Relaxed surfaces of Ti3MnCo4 (R-3m)

Miller indices refer to the conventional cell with roughly a = 4.2 Å, c = 20.4 Å. A slab's termination, or an adsorbate's site, needn't be the most stable one. Unless it was free, the lattice is the bulk crystal's, which may come from another functional.

A (11-20) slab with Cl added as an adsorbate (1 Cl, 20 Co, 5 Mn and 15 Ti atoms, net moment 26.5 μB), relaxed in RPBE with the first 24 atoms held:
41
Lattice="7.2943 0 0 -2.452 6.9024 0 0 0 23.1582" pbc="T T F"
Mn 2.421 3.451 6.033
Ti 0 0 6.053
Ti 4.771 1.721 6.087
Ti 0.071 5.182 6.087
Co 2.382 0.825 6.323
Co -0.042 2.556 6.331
Co 4.885 4.346 6.331
Co 2.46 6.077 6.323
Mn 3.647 0 8.235
Co 6.081 0.853 8.216
Ti 1.26 1.759 8.205
Co 3.673 2.566 8.226
Ti -1.226 3.451 8.202
Co 1.169 4.336 8.226
Ti 3.583 5.143 8.205
Co -1.239 6.05 8.216
Ti 0 0 10.329
Co 2.394 0.844 10.329
Ti 4.783 1.704 10.329
Co -0.032 2.576 10.329
Mn 2.421 3.451 10.329
Co 4.874 4.326 10.329
Ti 0.059 5.199 10.329
Co 2.448 6.059 10.329
Co 6.081 0.856 12.436
Co 3.658 2.55 12.44
Ti -1.222 3.456 12.444
Co 1.168 4.337 12.429
Ti 3.585 5.149 12.437
Mn 1.189 6.897 12.426
Ti 1.253 1.751 12.463
Co -1.23 6.067 12.478
Co -0.059 2.584 14.308
Co 4.869 4.329 14.285
Co 2.491 6.071 14.311
Co 2.472 0.891 14.387
Ti 4.797 1.725 14.558
Mn 2.42 3.484 14.597
Ti 0.077 5.137 14.634
Ti 4.807 6.892 14.658
Cl -0.711 6.732 16.415

A (11-20) slab with OH added as an adsorbate (20 Co, 1 H, 5 Mn, 1 O and 15 Ti atoms, net moment 26.5 μB), relaxed in RPBE with the first 24 atoms held:
42
Lattice="7.2943 0 0 -2.452 6.9024 0 0 0 23.1582" pbc="T T F"
Mn 2.421 3.451 6.033
Ti 0 0 6.053
Ti 4.771 1.721 6.087
Ti 0.071 5.182 6.087
Co 2.382 0.825 6.323
Co -0.042 2.556 6.331
Co 4.885 4.346 6.331
Co 2.46 6.077 6.323
Mn 3.647 0 8.235
Co 6.081 0.853 8.216
Ti 1.26 1.759 8.205
Co 3.673 2.566 8.226
Ti -1.226 3.451 8.202
Co 1.169 4.336 8.226
Ti 3.583 5.143 8.205
Co -1.239 6.05 8.216
Ti 0 0 10.329
Co 2.394 0.844 10.329
Ti 4.783 1.704 10.329
Co -0.032 2.576 10.329
Mn 2.421 3.451 10.329
Co 4.874 4.326 10.329
Ti 0.059 5.199 10.329
Co 2.448 6.059 10.329
Mn 3.652 0.001 12.41
Co 3.68 2.56 12.429
Co 1.161 4.312 12.439
Ti 3.586 5.151 12.44
Co -1.239 6.055 12.438
Co 6.091 0.868 12.472
Ti 1.263 1.755 12.454
Ti 6.058 3.452 12.456
Co 2.421 0.826 14.319
Co 4.862 4.385 14.316
Co 2.444 6.031 14.287
Co 0.013 2.689 14.367
Ti 4.768 1.734 14.636
Mn 2.453 3.449 14.604
Ti 0.069 5.198 14.559
Ti 0.019 0.001 14.656
O 6.452 1.482 15.863
H 6.649 1.776 16.766

A (11-20) slab (20 Co, 5 Mn and 15 Ti atoms, net moment 26 μB), relaxed in RPBE with the first 24 atoms held:
40
Lattice="7.2943 0 0 -2.452 6.9024 0 0 0 23.1582" pbc="T T F"
Mn 2.421 3.451 6.033
Ti 0 0 6.053
Ti 4.771 1.721 6.087
Ti 0.071 5.182 6.087
Co 2.382 0.825 6.323
Co -0.042 2.556 6.331
Co 4.885 4.346 6.331
Co 2.46 6.077 6.323
Mn 3.647 0 8.235
Co 6.081 0.853 8.216
Ti 1.26 1.759 8.205
Co 3.673 2.566 8.226
Ti -1.226 3.451 8.202
Co 1.169 4.336 8.226
Ti 3.583 5.143 8.205
Co -1.239 6.05 8.216
Ti 0 0 10.329
Co 2.394 0.844 10.329
Ti 4.783 1.704 10.329
Co -0.032 2.576 10.329
Mn 2.421 3.451 10.329
Co 4.874 4.326 10.329
Ti 0.059 5.199 10.329
Co 2.448 6.059 10.329
Mn 3.647 0 12.424
Co 6.083 0.853 12.445
Co 3.677 2.565 12.432
Co 1.169 4.338 12.432
Co -1.239 6.052 12.443
Ti 1.261 1.762 12.453
Ti -1.224 3.452 12.458
Ti 3.583 5.143 12.453
Co 2.384 0.83 14.333
Co -0.037 2.562 14.327
Co 4.884 4.349 14.326
Co 2.462 6.077 14.334
Ti 0.003 0.002 14.608
Ti 4.773 1.723 14.572
Mn 2.422 3.452 14.624
Ti 0.072 5.183 14.572
